Relaxed structures: Pm-3m HoTl(110) on P63/mmc Ru(10-11)

4 cells of HoTl(110) on 6 of Ru(10-11), with [1-1-1] along [01-1-1]; the film is strained by +2.3% and −2.2% in the plane and −0.5% along its normal. The learned potential PET-MAD placed the film on the substrate, for up to three pairs of terminations. DFT then relaxed up to 6 Å on each side of the interface, with the rest of the substrate held and the rest of the film rigid, and the same atoms of each slab alone.

The interface (20 Ho, 72 Ru and 20 Tl atoms), relaxed in r2SCAN+rVV10:
112
Lattice="-4.0487 4.8653 0 -8.0975 -9.7305 0 0 0 38.4" pbc="T T F"
Ru -10.798 -5.038 7.447
Ru -8.099 -5.038 7.447
Ru -5.4 -5.038 7.447
Ru -6.749 -0.173 7.447
Ru -4.05 -0.173 7.447
Ru -1.351 -0.173 7.447
Ru -9.447 -7.259 7.731
Ru -6.748 -7.259 7.731
Ru -8.098 -2.393 7.731
Ru -5.398 -2.393 7.731
Ru -2.699 -2.393 7.731
Ru -4.049 2.472 7.731
Ru -8.1 -8.813 9.403
Ru -9.449 -3.947 9.403
Ru -6.75 -3.947 9.403
Ru -4.051 -3.947 9.403
Ru -5.4 0.918 9.403
Ru -2.701 0.918 9.403
Ru -10.797 -6.187 9.707
Ru -8.098 -6.187 9.707
Ru -5.399 -6.187 9.707
Ru -6.748 -1.321 9.707
Ru -4.049 -1.321 9.707
Ru -1.35 -1.321 9.707
Ru -9.448 -7.674 11.456
Ru -6.749 -7.674 11.456
Ru -8.098 -2.809 11.456
Ru -5.399 -2.809 11.456
Ru -2.7 -2.809 11.456
Ru -4.049 2.057 11.456
Ru -9.448 -5.054 11.793
Ru -6.748 -5.054 11.793
Ru -8.098 -0.189 11.793
Ru -5.399 -0.188 11.793
Ru -2.7 -0.189 11.793
Ru -4.049 4.677 11.793
Ru -8.098 -6.546 13.497
Ru -9.449 -1.686 13.501
Ru -6.753 -1.696 13.495
Ru -4.052 -1.689 13.496
Ru -5.399 3.18 13.484
Ru -2.699 3.181 13.499
Ru -10.801 -3.933 13.836
Ru -8.104 -3.935 13.826
Ru -5.401 -3.942 13.836
Ru -6.744 0.932 13.818
Ru -4.052 0.929 13.823
Ru -1.346 0.934 13.819
Ru -6.76 -5.416 15.531
Ru -8.095 -0.516 15.54
Ru -5.407 -0.545 15.498
Ru -2.702 -0.534 15.539
Ru -4.046 4.322 15.544
Ru -9.451 -5.39 15.565
Ru -8.084 -7.676 15.875
Ru -9.447 -2.799 15.947
Ru -6.759 -2.82 15.916
Ru -4.052 -2.816 15.921
Ru -5.413 2.07 15.867
Ru -2.689 2.073 15.902
Ru -4.059 0.557 17.515
Ru -10.796 -4.337 17.633
Ru -8.121 -4.306 17.615
Ru -5.431 -4.344 17.576
Ru -1.36 0.53 17.55
Ru -6.731 0.565 17.619
Ru -9.452 -6.582 17.85
Ru -5.374 -1.666 17.814
Ru -8.044 -1.633 17.842
Ru -6.788 -6.563 17.872
Ru -2.713 -1.707 17.873
Ru -4.047 3.155 17.875
Tl -8.29 -8.19 19.92
Ho -4.342 -3.369 19.894
Ho -9.232 -2.657 19.979
Ho -3.032 0.096 19.974
Tl -7.123 -4.937 20.145
Tl -5.351 2.211 20.125
Ho -10.6 -5.931 20.185
Tl -6.441 -0.972 20.233
Ho -7.776 -6.699 22.688
Ho -6.779 -3.021 22.725
Ho -0.773 -0.504 22.702
Tl -4.77 -5.442 22.77
Tl -3.76 -1.761 22.784
Ho -5.789 0.664 22.788
Tl -2.767 1.903 22.845
Tl -9.795 -4.244 22.86
Tl -8.327 -8.465 25.412
Ho -10.351 -6.032 25.412
Tl -7.314 -4.816 25.412
Ho -4.278 -3.6 25.412
Ho -9.339 -2.384 25.412
Tl -6.302 -1.167 25.412
Ho -3.266 0.049 25.412
Tl -5.29 2.482 25.412
Ho -7.818 -6.638 28.06
Tl -4.779 -5.426 28.076
Tl -9.84 -4.209 28.076
Ho -6.805 -2.99 28.06
Tl -3.767 -1.777 28.076
Ho -0.732 -0.557 28.06
Ho -5.793 0.659 28.06
Tl -2.755 1.872 28.076
Tl -8.329 -8.473 30.829
Ho -10.356 -6.042 30.763
Tl -7.317 -4.824 30.829
Ho -4.283 -3.609 30.763
Ho -9.344 -2.393 30.763
Tl -6.305 -1.175 30.829
Ho -3.27 0.04 30.763
Tl -5.293 2.474 30.829

The strained slab of Pm-3m HoTl(110) alone (20 Ho and 20 Tl atoms), relaxed in r2SCAN+rVV10:
40
Lattice="-4.0487 4.8653 0 -8.0975 -9.7305 0 0 0 24" pbc="T T F"
Tl -8.55 -8.334 6.588
Tl -7.592 -4.889 6.591
Tl -6.528 -1.034 6.585
Tl -5.567 2.407 6.589
Ho -10.656 -5.979 6.743
Ho -4.584 -3.544 6.743
Ho -9.459 -2.361 6.754
Ho -3.385 0.07 6.754
Ho -7.881 -6.665 9.406
Tl -4.842 -5.431 9.372
Tl -9.9 -4.228 9.363
Ho -6.875 -3.01 9.429
Tl -3.826 -1.796 9.363
Ho -0.801 -0.578 9.429
Ho -5.856 0.631 9.405
Tl -2.818 1.865 9.372
Tl -8.362 -8.482 12.032
Ho -10.387 -6.05 12.032
Tl -7.35 -4.834 12.032
Ho -4.314 -3.617 12.032
Ho -9.374 -2.401 12.032
Tl -6.338 -1.185 12.032
Ho -3.301 0.032 12.032
Tl -5.326 2.464 12.032
Ho -7.853 -6.656 14.681
Tl -4.815 -5.443 14.697
Tl -9.876 -4.227 14.697
Ho -6.841 -3.007 14.681
Tl -3.803 -1.794 14.697
Ho -0.768 -0.575 14.681
Ho -5.829 0.642 14.681
Tl -2.791 1.855 14.697
Tl -8.365 -8.491 17.45
Ho -10.392 -6.059 17.384
Tl -7.353 -4.841 17.45
Ho -4.318 -3.627 17.384
Ho -9.379 -2.41 17.384
Tl -6.341 -1.193 17.45
Ho -3.306 0.022 17.384
Tl -5.329 2.456 17.45
